Relaxed structures from a DFT study of interstitial C near the interface of SiO2 on the polar faces of 4H-SiC

They can include metastable forms and reference structures, such as a clean host or a free molecule. Learned potentials proposed many of the starting structures, and made any amorphous part.

A periodic cell (C92H8O63Si120, charge -2), relaxed in r2SCAN:
283
Lattice="11.0972 0 0 -0.4268 11.089 0 -0.8096 0.6209 25.9901" pbc="T T T"
C 8.018 1.061 0.731
C 4.965 1.648 0.674
C 4.115 4.574 0.719
C 6.215 6.885 0.665
C 8.335 9.062 0.689
C 10.913 0.118 0.773
C 1.95 2.371 0.822
C 10.076 3.055 0.81
C 7.085 3.909 0.772
C 1.029 5.272 0.802
C 9.259 6.082 0.795
C 3.304 7.529 0.779
C 0.255 8.278 0.796
C 5.367 9.814 0.81
C 2.377 10.537 0.78
Si 2.809 5.821 1.151
Si 6.635 2.193 1.325
Si 3.688 2.894 1.324
Si 5.771 5.139 1.297
Si 7.905 7.334 1.301
Si 1.999 8.753 1.318
Si 7.086 10.334 1.268
Si 1.528 0.644 1.396
Si 0.666 3.566 1.428
Si 8.792 4.331 1.369
Si -0.154 6.577 1.441
Si 4.956 8.069 1.364
Si 10.052 9.496 1.359
Si 4.091 11.041 1.355
Si 9.687 1.369 1.494
C 6.644 2.15 3.236
C 3.662 2.869 3.245
C 5.791 5.117 3.224
C 2.789 5.805 3.224
C 7.933 7.317 3.219
C 1.967 8.781 3.24
C 7.086 10.31 3.203
C 1.52 0.649 3.286
C 9.651 1.381 3.339
C 0.667 3.588 3.31
C 8.786 4.358 3.261
C -0.165 6.564 3.305
C 4.947 8.063 3.262
C 10.056 9.512 3.258
C 4.085 11.026 3.256
Si 4.484 6.325 3.837
Si 6.647 8.562 3.839
Si 6.218 0.426 3.856
Si 3.235 1.158 3.883
Si 0.259 1.878 3.933
Si 8.345 2.632 3.88
Si 5.358 3.388 3.851
Si 2.39 4.114 3.869
Si 10.495 4.836 3.895
Si 7.487 5.597 3.85
Si 1.562 7.045 3.866
Si 9.633 7.793 3.876
Si 3.663 9.29 3.864
Si 0.68 10.002 3.874
Si 8.778 10.742 3.891
C 6.211 0.411 5.766
C 3.224 1.153 5.793
C 0.239 1.882 5.817
C 8.338 2.626 5.777
C 5.356 3.374 5.767
C 2.379 4.103 5.787
C 10.483 4.841 5.787
C 7.489 5.593 5.759
C 4.499 6.334 5.761
C 1.529 7.067 5.779
C 9.625 7.8 5.777
C 6.64 8.559 5.754
C 3.649 9.293 5.777
C 0.662 10.015 5.786
C 8.767 10.747 5.786
Si 1.519 0.652 6.411
Si 9.616 1.387 6.387
Si 6.625 2.132 6.38
Si 3.653 2.878 6.401
Si 0.676 3.615 6.395
Si 8.766 4.356 6.375
Si 5.772 5.106 6.368
Si 2.802 5.833 6.391
Si -0.178 6.572 6.376
Si 7.908 7.321 6.367
Si 4.928 8.056 6.373
Si 1.947 8.787 6.395
Si 10.051 9.522 6.396
Si 7.056 10.271 6.395
Si 4.077 11.012 6.397
C 1.507 0.662 8.31
C 9.604 1.385 8.271
C 6.612 2.12 8.275
C 3.646 2.876 8.31
C 0.668 3.62 8.282
C 8.758 4.35 8.266
C 5.759 5.105 8.264
C 2.788 5.835 8.303
C -0.187 6.575 8.264
C 7.893 7.325 8.254
C 4.918 8.059 8.283
C 1.937 8.792 8.298
C 10.04 9.529 8.293
C 7.044 10.275 8.3
C 4.067 11.013 8.306
Si 7.019 3.851 8.85
Si 9.189 6.107 8.837
Si 7.901 0.912 8.922
Si 4.913 1.644 8.95
Si 1.937 2.394 8.933
Si 10.063 3.1 8.861
Si 4.062 4.603 8.928
Si 1.079 5.341 8.919
Si 6.192 6.825 8.897
Si 3.217 7.56 8.924
Si 0.225 8.295 8.908
Si 8.324 9.04 8.908
Si 5.337 9.777 8.929
Si 2.36 10.517 8.925
Si -0.638 11.259 8.914
C 10.064 3.09 10.728
C 7 3.842 10.708
C 9.178 6.113 10.692
C 7.894 0.918 10.84
C 1.925 2.405 10.845
C 4.055 4.605 10.843
C 1.067 5.339 10.835
C 6.182 6.825 10.803
C 3.208 7.564 10.836
C 0.209 8.291 10.806
C 8.312 9.04 10.809
C 5.326 9.779 10.841
C 2.344 10.52 10.819
C -0.653 11.269 10.812
C 4.899 1.644 10.888
Si 8.747 4.349 11.118
Si 1.487 0.671 11.418
Si 5.786 5.089 11.406
Si -0.244 6.557 11.408
Si 7.897 7.294 11.398
Si 1.911 8.796 11.429
Si 10.027 9.538 11.406
Si 7.035 10.275 11.447
Si 9.601 1.42 11.461
Si 6.621 2.158 11.468
Si 3.616 2.896 11.511
Si 0.617 3.617 11.462
Si 2.778 5.84 11.463
Si 4.913 8.057 11.473
Si 4.036 10.992 11.491
C 8.744 4.334 12.845
C 1.48 0.674 13.277
C 5.821 5.079 13.293
C -0.281 6.53 13.315
C 7.905 7.267 13.298
C 1.88 8.795 13.306
C 10.02 9.554 13.279
C 7.025 10.275 13.335
C 9.588 1.448 13.444
C 6.625 2.172 13.413
C 0.568 3.621 13.413
C 2.787 5.857 13.37
C 4.916 8.053 13.421
C 4.021 10.976 13.417
C 3.587 2.917 13.479
Si 7.642 5.435 13.818
Si 8.362 2.875 13.903
Si 10.202 4.789 13.867
Si 4.553 6.298 13.938
Si 1.424 7.071 13.906
Si 9.598 7.812 13.862
Si 0.619 10.043 13.896
Si 8.731 10.774 13.939
Si 6.171 0.416 13.979
Si 3.164 1.143 13.976
Si 0.227 1.873 13.998
Si 5.349 3.412 13.984
Si 2.245 4.193 14.045
Si 6.657 8.522 13.962
Si 3.552 9.213 14.055
C 8.729 4.406 15.17
H 1.257 7.152 15.35
O 9.525 7.946 15.495
O 0.656 10.216 15.543
O 6.053 0.378 15.594
O 2.945 1.023 15.606
O 5.495 3.634 15.617
O 4.766 6.172 15.571
O 6.962 8.559 15.596
O 8.723 10.515 15.572
O 0.417 1.668 15.662
O 1.956 4.489 15.651
O 3.295 8.941 15.674
Si 8.456 9.003 16.128
Si 1.513 0.551 16.23
H 8.71 4.448 16.256
Si 5.141 4.919 16.54
H 10.347 1.762 17.107
Si 2.338 5.133 17.097
O 2.382 6.75 17.105
Si 2.982 8.261 17.135
Si 6.165 0.746 17.15
O 7.401 1.772 17.296
O 3.82 4.571 17.403
O 4.827 1.506 17.665
O 6.207 5.294 17.684
O 8.661 8.946 17.695
O 1.608 0.431 17.827
O 4.407 8.228 17.87
O 5.964 10.427 17.933
O 9.948 1.536 17.957
O 1.949 9.104 18.053
O 1.414 4.563 18.287
Si 8.537 2.168 18.38
O 8.639 3.792 18.485
O 8.838 6.48 18.711
Si 5.462 9.094 18.717
Si 8.255 7.979 18.919
Si 1.379 10.336 18.949
O 6.646 8.041 19.019
Si 4.451 2.216 19.078
O 2.873 2.54 19.159
Si 5.781 5.044 19.275
O 5.352 3.497 19.401
Si 8.605 5.067 19.492
Si 1.786 3.648 19.597
O -0.074 10.07 19.589
H 4.743 5.956 19.738
O 8.061 1.499 19.769
O 0.404 2.979 20.119
O 4.796 9.569 20.1
O 4.883 1.15 20.19
O 7.131 5.204 20.151
O 8.854 8.655 20.224
O 2.417 10.654 20.172
O 9.692 4.841 20.646
Si 9.934 9.729 20.747
Si 3.962 10.806 20.723
O 2.418 4.52 20.814
Si 8.55 1.206 21.283
Si -0.588 3.584 21.276
O 9.118 11.015 21.275
O 0.844 6.488 21.363
O 9.442 2.478 21.735
O -0.426 8.965 21.928
Si 1.599 5.204 22.061
O 7.23 1.03 22.2
O 4.38 10.889 22.278
O 0.385 4.146 22.441
Si 0.365 7.647 22.402
O 1.791 8.283 22.788
Si 5.956 0.595 23.144
O 2.426 5.634 23.34
O -0.741 6.865 23.333
O 5.211 1.826 23.871
O 4.333 8.553 23.88
O 8.975 4.51 24.104
Si 2.698 8.512 24.109
O 9.896 2.084 24.336
O 4.952 6.091 24.327
O 6.825 8.282 24.306
O 8.71 10.489 24.308
O 6.148 10.741 24.296
O 2.643 1.574 24.388
O 3.74 3.938 24.399
O 2.457 10.092 24.398
O 0.056 11.195 24.356
Si 9.797 5.903 24.5
Si 5.355 7.608 24.733
Si 3.985 2.426 24.775
Si 3.371 5.588 24.78
Si 7.334 9.754 24.817
Si 1.57 11.286 24.928
Si 9.706 11.66 24.896
Si 8.909 3.166 25.057
O 7.56 2.154 25.32
O 8.735 6.801 25.348
O 0.013 5.518 25.379
C 2.414 7.332 25.375
H 1.087 3.022 25.716
H 6.26 4.547 25.664
H -0.583 8.833 25.69
H 4.491 10.411 25.71

A periodic cell (C92H8O63Si120, charge -2), relaxed in r2SCAN:
283
Lattice="11.0972 0 0 -0.4268 11.089 0 -0.8096 0.6209 25.9901" pbc="T T T"
C 4.053 4.629 0.539
C 4.893 1.605 0.57
C 10.904 0.112 0.666
C 7.957 1.059 0.747
C 1.897 2.351 0.746
C 6.145 6.897 0.707
C 3.188 7.594 0.743
C 8.312 9.045 0.706
C 10.01 3.062 0.78
C 7.019 3.906 0.78
C 0.982 5.293 0.755
C 9.183 6.085 0.828
C 0.217 8.267 0.832
C 5.352 9.801 0.851
C 2.365 10.443 0.915
Si 3.631 2.88 1.218
Si 2.772 5.886 1.187
Si 1.511 0.599 1.342
Si 6.562 2.171 1.311
Si 5.729 5.158 1.285
Si 7.846 7.341 1.34
Si 10.035 9.504 1.333
Si 7.055 10.321 1.288
Si 4.045 11.005 1.345
Si 9.664 1.354 1.447
Si 0.62 3.561 1.366
Si 8.731 4.327 1.381
Si -0.213 6.58 1.45
Si 4.838 8.08 1.369
Si 1.94 8.736 1.426
C 6.592 2.146 3.224
C 3.63 2.879 3.165
C 5.734 5.114 3.204
C 2.755 5.812 3.179
C 7.885 7.322 3.24
C 10.027 9.523 3.245
C 7.062 10.311 3.217
C 1.491 0.647 3.254
C 9.624 1.375 3.304
C 0.63 3.591 3.261
C 8.741 4.354 3.262
C -0.21 6.559 3.311
C 4.898 8.069 3.272
C 1.913 8.767 3.326
C 4.073 11.03 3.276
Si 3.209 1.157 3.845
Si 5.316 3.382 3.831
Si 2.353 4.106 3.825
Si 7.444 5.596 3.847
Si 4.45 6.338 3.837
Si 6.602 8.571 3.847
Si 6.188 0.423 3.867
Si 0.234 1.875 3.9
Si 8.307 2.62 3.858
Si 10.456 4.83 3.885
Si 1.513 7.045 3.889
Si 9.597 7.804 3.876
Si 3.622 9.3 3.885
Si 0.643 10.009 3.882
Si 8.752 10.743 3.887
C 6.192 0.412 5.774
C 3.196 1.161 5.771
C 0.213 1.885 5.793
C 8.31 2.621 5.761
C 5.324 3.373 5.751
C 2.353 4.104 5.753
C 10.453 4.836 5.777
C 7.453 5.59 5.754
C 4.464 6.332 5.756
C 1.501 7.051 5.79
C 9.599 7.802 5.777
C 6.608 8.561 5.76
C 3.623 9.296 5.793
C 0.632 10.022 5.795
C 8.744 10.748 5.784
Si 1.494 0.659 6.402
Si 9.593 1.387 6.378
Si 6.6 2.131 6.374
Si 3.624 2.878 6.387
Si 0.65 3.613 6.38
Si 8.738 4.35 6.365
Si 5.74 5.102 6.363
Si 2.773 5.825 6.393
Si -0.208 6.566 6.377
Si 7.879 7.322 6.365
Si 4.898 8.059 6.379
Si 1.919 8.787 6.395
Si 10.025 9.526 6.401
Si 7.034 10.273 6.398
Si 4.053 11.019 6.393
C 1.489 0.665 8.305
C 9.587 1.386 8.265
C 6.593 2.123 8.271
C 3.625 2.878 8.3
C 0.652 3.619 8.271
C 8.739 4.349 8.258
C 5.738 5.103 8.26
C 2.77 5.831 8.302
C -0.208 6.573 8.265
C 7.873 7.324 8.253
C 4.898 8.056 8.286
C 1.915 8.79 8.299
C 10.02 9.528 8.297
C 7.027 10.274 8.302
C 4.046 11.016 8.304
Si 7.003 3.851 8.847
Si 9.17 6.105 8.837
Si 7.884 0.913 8.919
Si 4.894 1.646 8.945
Si 1.92 2.394 8.93
Si 10.047 3.1 8.856
Si 4.045 4.6 8.927
Si 1.061 5.338 8.918
Si 6.174 6.824 8.897
Si 3.198 7.558 8.925
Si 0.206 8.293 8.91
Si 8.306 9.039 8.912
Si 5.319 9.778 8.928
Si 2.341 10.517 8.922
Si -0.655 11.26 8.912
C 10.057 3.09 10.725
C 6.992 3.842 10.705
C 9.167 6.112 10.693
C 7.885 0.918 10.84
C 1.915 2.404 10.845
C 4.046 4.603 10.843
C 1.057 5.337 10.837
C 6.173 6.823 10.803
C 3.199 7.562 10.84
C 0.198 8.289 10.808
C 8.302 9.039 10.815
C 5.316 9.778 10.841
C 2.333 10.519 10.818
C -0.662 11.269 10.813
C 4.888 1.646 10.884
Si 8.738 4.348 11.118
Si 1.478 0.67 11.421
Si 5.778 5.086 11.405
Si -0.253 6.556 11.411
Si 7.888 7.293 11.403
Si 1.901 8.794 11.43
Si 10.019 9.537 11.41
Si 9.594 1.421 11.462
Si 6.613 2.158 11.464
Si 3.608 2.895 11.512
Si 0.61 3.616 11.467
Si 2.77 5.838 11.468
Si 4.907 8.054 11.474
Si 7.026 10.275 11.452
Si 4.027 10.993 11.488
C 8.743 4.333 12.845
C 1.48 0.672 13.282
C 5.82 5.074 13.29
C -0.283 6.53 13.32
C 7.904 7.266 13.305
C 1.88 8.792 13.309
C 10.019 9.555 13.284
C 7.023 10.277 13.346
C 9.589 1.449 13.448
C 6.624 2.17 13.406
C 0.569 3.621 13.428
C 2.786 5.854 13.38
C 4.922 8.05 13.422
C 4.021 10.975 13.412
C 3.586 2.915 13.482
Si 7.64 5.433 13.819
Si 8.36 2.874 13.903
Si 10.199 4.788 13.871
Si 4.557 6.294 13.94
Si 1.423 7.069 13.914
Si 9.598 7.812 13.869
Si 0.621 10.042 13.903
Si 8.732 10.775 13.944
Si 6.167 0.421 13.983
Si 3.167 1.141 13.978
Si 0.231 1.869 14.009
Si 5.351 3.407 13.982
Si 6.663 8.523 13.978
Si 3.558 9.212 14.044
Si 2.249 4.19 14.062
C 8.724 4.403 15.17
H 1.26 7.147 15.36
O 9.536 7.951 15.502
O 6.025 0.42 15.599
O 2.962 1.02 15.611
O 5.508 3.617 15.616
O 4.793 6.157 15.571
O 6.986 8.565 15.613
O 0.671 10.21 15.552
O 8.732 10.524 15.578
O 0.438 1.659 15.671
O 1.989 4.476 15.68
O 3.322 8.942 15.66
Si 8.481 9.015 16.148
Si 1.536 0.541 16.244
H 8.703 4.445 16.256
Si 5.182 4.907 16.541
H 10.396 1.769 17.09
Si 2.394 5.131 17.119
O 2.44 6.747 17.103
Si 3.081 8.243 17.121
Si 6.204 0.741 17.161
O 7.432 1.783 17.283
O 3.875 4.564 17.425
O 6.268 5.275 17.671
O 8.737 8.978 17.714
O 4.875 1.442 17.783
O 4.555 8.159 17.764
O 1.229 11.503 17.841
O 9.994 1.537 17.938
O 6.076 10.4 17.875
O 2.104 9.109 18.073
O 1.498 4.59 18.347
Si 8.581 2.16 18.362
O 8.697 3.784 18.475
Si 5.558 9.062 18.643
O 8.917 6.489 18.651
Si 8.373 7.993 18.942
Si 1.483 10.322 18.963
O 6.762 8.068 19.056
Si 4.548 2.197 19.19
O 2.997 2.628 19.303
Si 5.879 5.021 19.27
O 5.502 3.462 19.424
Si 8.694 5.086 19.447
O 0.055 9.994 19.624
O 8.117 1.465 19.742
Si 1.879 3.722 19.687
H 4.822 5.908 19.744
O 4.779 9.536 19.95
O 7.232 5.23 20.131
O 0.524 2.995 20.188
O 2.501 10.686 20.174
O 4.939 1.151 20.341
O 9.041 8.575 20.268
O 9.818 4.89 20.572
Si 4.047 10.739 20.733
Si 10.084 9.69 20.809
O 2.395 4.678 20.908
Si 8.658 1.182 21.242
O 9.232 10.999 21.224
Si -0.534 3.621 21.264
O 9.496 2.503 21.661
O 1.093 6.748 21.836
O -0.266 9.043 22.063
O 7.375 0.979 22.197
Si 1.604 5.26 22.225
O 4.7 10.599 22.202
O 0.337 4.247 22.478
Si 0.26 7.734 22.84
O 2.163 10.273 23.117
Si 5.67 11.558 23.081
O 10.021 6.86 23.245
O 2.424 5.364 23.595
O 5.191 1.609 23.725
O -0.108 11.644 23.808
O 2.61 1.923 23.856
Si 1.516 11.496 23.99
O 8.78 4.553 24.13
O 1.191 8.11 24.092
O 4.814 6.29 24.247
O 9.585 2.092 24.271
O 4.329 3.829 24.326
O 6.61 8.354 24.293
O 8.773 10.37 24.309
O 3.92 8.698 24.355
O 6.257 10.803 24.365
Si 9.598 5.944 24.498
Si 4.027 2.27 24.622
Si 2.346 9.24 24.579
Si 10.099 0.616 24.737
Si 3.639 5.233 24.657
Si 5.16 7.765 24.833
Si 7.354 9.724 24.846
Si 8.709 3.192 25.051
O 7.341 2.238 25.344
O -0.093 5.691 25.306
O 8.564 6.849 25.372
C 1.926 10.747 25.495
H 1.018 2.984 25.638
H 6.226 4.528 25.674
H -0.53 8.836 25.729
H 4.487 10.441 25.754

A periodic cell (C92H8O63Si120, charge -1, net moment 1 μB), relaxed in r2SCAN:
283
Lattice="11.0972 0 0 -0.4268 11.089 0 -0.8096 0.6209 25.9901" pbc="T T T"
C 4.044 4.633 0.504
C 4.925 1.61 0.639
C 7.917 1.052 0.745
C 1.865 2.377 0.742
C 0.944 5.293 0.732
C 6.116 6.876 0.69
C 3.156 7.615 0.668
C 8.251 9.033 0.692
C 2.294 10.54 0.679
C 10.817 0.121 0.754
C 9.977 3.053 0.782
C 7.001 3.892 0.805
C 9.154 6.077 0.81
C 0.161 8.289 0.802
C 5.247 9.765 0.794
Si 2.731 5.864 1.146
Si 3.612 2.89 1.208
Si 6.981 10.315 1.233
Si 1.443 0.646 1.335
Si 5.708 5.141 1.292
Si 7.814 7.328 1.335
Si 1.887 8.804 1.32
Si 3.993 11.024 1.347
Si 6.562 2.175 1.368
Si 0.58 3.573 1.37
Si 8.708 4.325 1.388
Si -0.249 6.587 1.427
Si 4.832 8.057 1.393
Si 9.96 9.501 1.36
Si 9.601 1.364 1.483
C 2.724 5.832 3.132
C 1.446 0.661 3.236
C 3.596 2.892 3.154
C 5.701 5.112 3.204
C 7.848 7.319 3.229
C 1.879 8.808 3.228
C 6.995 10.306 3.176
C 3.997 11.032 3.243
C 9.572 1.385 3.324
C 6.563 2.15 3.252
C 0.593 3.599 3.257
C 8.712 4.358 3.265
C -0.244 6.569 3.287
C 4.852 8.052 3.269
C 9.973 9.521 3.251
Si 3.156 1.175 3.845
Si 5.281 3.386 3.841
Si 2.316 4.12 3.81
Si 4.417 6.327 3.839
Si 1.477 7.07 3.84
Si 6.564 8.566 3.838
Si 6.137 0.422 3.851
Si 0.187 1.886 3.902
Si 8.272 2.631 3.885
Si 10.424 4.84 3.883
Si 7.411 5.595 3.851
Si 9.557 7.802 3.876
Si 3.578 9.301 3.866
Si 0.596 10.023 3.865
Si 8.693 10.746 3.881
C 5.29 3.378 5.749
C 2.321 4.119 5.734
C 7.421 5.594 5.75
C 4.43 6.334 5.746
C 1.473 7.071 5.748
C 6.572 8.563 5.744
C 6.146 0.412 5.754
C 3.16 1.171 5.759
C 0.179 1.891 5.787
C 8.276 2.63 5.772
C 10.424 4.846 5.769
C 9.564 7.805 5.767
C 3.584 9.302 5.768
C 0.599 10.028 5.771
C 8.7 10.752 5.773
Si 1.46 0.666 6.398
Si 9.559 1.391 6.379
Si 6.564 2.134 6.373
Si 3.59 2.889 6.384
Si 0.62 3.623 6.375
Si 8.708 4.359 6.37
Si 5.709 5.107 6.365
Si 2.739 5.838 6.382
Si -0.235 6.577 6.366
Si 7.846 7.326 6.362
Si 4.864 8.063 6.37
Si 1.885 8.796 6.386
Si 9.989 9.53 6.391
Si 6.994 10.275 6.393
Si 4.014 11.024 6.387
C -0.229 6.581 8.25
C 7.848 7.332 8.244
C 1.463 0.669 8.295
C 9.562 1.39 8.259
C 6.566 2.126 8.263
C 3.598 2.885 8.29
C 0.628 3.626 8.261
C 8.716 4.357 8.254
C 5.712 5.11 8.253
C 2.742 5.84 8.287
C 4.871 8.064 8.272
C 1.89 8.797 8.284
C 9.995 9.535 8.284
C 6.999 10.28 8.291
C 4.019 11.021 8.291
Si 6.979 3.857 8.842
Si 9.148 6.114 8.832
Si 7.86 0.918 8.917
Si 4.868 1.652 8.94
Si 1.895 2.4 8.926
Si 10.025 3.105 8.852
Si 4.018 4.608 8.921
Si 1.037 5.346 8.913
Si 6.15 6.831 8.893
Si 3.173 7.566 8.919
Si 0.182 8.301 8.903
Si 8.282 9.046 8.906
Si 5.294 9.784 8.924
Si 2.316 10.522 8.918
Si -0.679 11.265 8.909
C 10.041 3.095 10.718
C 6.976 3.849 10.696
C 9.151 6.12 10.685
C 7.869 0.923 10.833
C 1.897 2.41 10.838
C 4.027 4.61 10.832
C 1.04 5.344 10.828
C 6.156 6.831 10.794
C 3.182 7.569 10.83
C 0.183 8.296 10.8
C 8.286 9.046 10.806
C 5.3 9.785 10.833
C 2.317 10.524 10.811
C -0.678 11.274 10.807
C 4.87 1.651 10.874
Si 8.723 4.355 11.112
Si 1.463 0.675 11.418
Si 5.762 5.093 11.397
Si -0.268 6.563 11.408
Si 7.872 7.301 11.399
Si 1.887 8.8 11.429
Si 10.004 9.544 11.407
Si 7.011 10.28 11.449
Si 9.578 1.426 11.46
Si 6.597 2.164 11.458
Si 3.591 2.901 11.507
Si 0.594 3.623 11.464
Si 2.754 5.845 11.462
Si 4.893 8.062 11.472
Si 4.013 10.999 11.486
C 8.733 4.34 12.838
C 1.473 0.677 13.277
C 5.809 5.081 13.279
C -0.291 6.536 13.313
C 7.895 7.273 13.3
C 1.873 8.798 13.308
C 10.011 9.56 13.279
C 7.016 10.281 13.341
C 9.581 1.455 13.445
C 6.615 2.177 13.393
C 0.561 3.628 13.422
C 2.778 5.861 13.371
C 4.915 8.057 13.418
C 4.016 10.982 13.41
C 3.578 2.921 13.474
Si 7.63 5.439 13.812
Si 8.351 2.88 13.896
Si 10.19 4.795 13.866
Si 4.551 6.301 13.933
Si 1.416 7.074 13.912
Si 9.59 7.817 13.865
Si 0.613 10.047 13.902
Si 8.725 10.78 13.944
Si 6.165 0.429 13.976
Si 3.16 1.146 13.976
Si 0.227 1.875 14.004
Si 5.344 3.413 13.974
Si 6.659 8.53 13.982
Si 3.554 9.219 14.044
Si 2.245 4.198 14.054
C 8.713 4.41 15.163
H 1.258 7.146 15.36
O 9.536 7.952 15.497
O 6.058 0.436 15.593
O 2.965 1.018 15.609
O 5.514 3.627 15.605
O 4.799 6.168 15.562
O 6.992 8.571 15.617
O 0.668 10.214 15.551
O 8.733 10.527 15.577
O 0.45 1.665 15.663
O 2.004 4.487 15.671
O 3.334 8.952 15.664
Si 1.54 0.541 16.247
H 8.692 4.452 16.248
Si 8.49 9.018 16.155
Si 5.199 4.92 16.532
H 10.44 1.817 17.025
Si 2.415 5.142 17.106
O 2.467 6.759 17.102
Si 3.112 8.253 17.129
Si 6.246 0.756 17.153
O 7.472 1.796 17.297
O 3.895 4.576 17.42
O 6.295 5.292 17.652
O 8.778 8.983 17.719
O 4.911 1.459 17.76
O 4.587 8.181 17.777
O 1.24 11.494 17.846
O 10.058 1.579 17.882
O 6.116 10.414 17.869
O 2.139 9.113 18.092
Si 8.649 2.175 18.346
O 1.512 4.588 18.323
O 8.743 3.798 18.488
Si 5.612 9.075 18.642
O 8.979 6.504 18.686
Si 8.432 8.01 18.964
Si 1.513 10.325 18.975
O 6.816 8.085 19.065
Si 4.587 2.223 19.16
O 3.029 2.625 19.282
Si 5.918 5.046 19.255
O 5.532 3.488 19.408
Si 8.74 5.095 19.466
O 8.249 1.444 19.728
Si 1.912 3.724 19.656
H 4.865 5.936 19.73
O 0.112 9.991 19.687
O 4.864 9.561 19.969
O 7.267 5.245 20.126
O 0.565 3 20.183
O 2.543 10.691 20.189
O 5 1.173 20.306
O 9.097 8.588 20.3
O 9.847 4.882 20.61
Si 4.097 10.771 20.694
O 2.446 4.696 20.858
Si -0.943 9.671 20.881
Si 8.743 1.177 21.241
Si -0.472 3.623 21.278
O 9.309 10.988 21.315
O 9.572 2.492 21.698
O 1.102 6.745 21.813
O 7.396 0.984 22.121
O -0.185 9.03 22.147
Si 1.68 5.281 22.182
O 4.618 10.662 22.225
O 0.437 4.24 22.479
Si 0.302 7.675 22.898
Si 5.71 11.586 23.024
O 10.019 6.824 23.235
O 2.578 5.44 23.5
O 5.269 1.642 23.726
O 1.97 10.082 23.914
O 8.773 4.507 24.107
O 3.85 7.972 24.083
O 1.222 7.861 24.2
O 2.688 1.583 24.314
O 9.549 2.024 24.288
O 4.18 3.711 24.281
O 6.616 8.308 24.263
O 6.34 10.796 24.268
O -0.048 11.536 24.291
O 5.155 5.962 24.359
O 8.794 10.306 24.361
Si 9.577 5.906 24.474
Si 3.718 5.19 24.615
H 4.232 10.793 24.638
Si 4.129 2.195 24.728
Si 5.26 7.536 24.783
Si 2.599 8.801 24.793
Si 7.343 9.679 24.827
Si 1.472 11.334 24.772
Si 9.577 11.669 24.877
Si 8.69 3.167 25.048
O -0.134 5.613 25.306
O 7.305 2.246 25.357
O 8.541 6.811 25.354
C 3.907 10.148 25.429
H 0.978 3.015 25.636
H 6.211 4.499 25.702
H -0.651 8.856 25.697
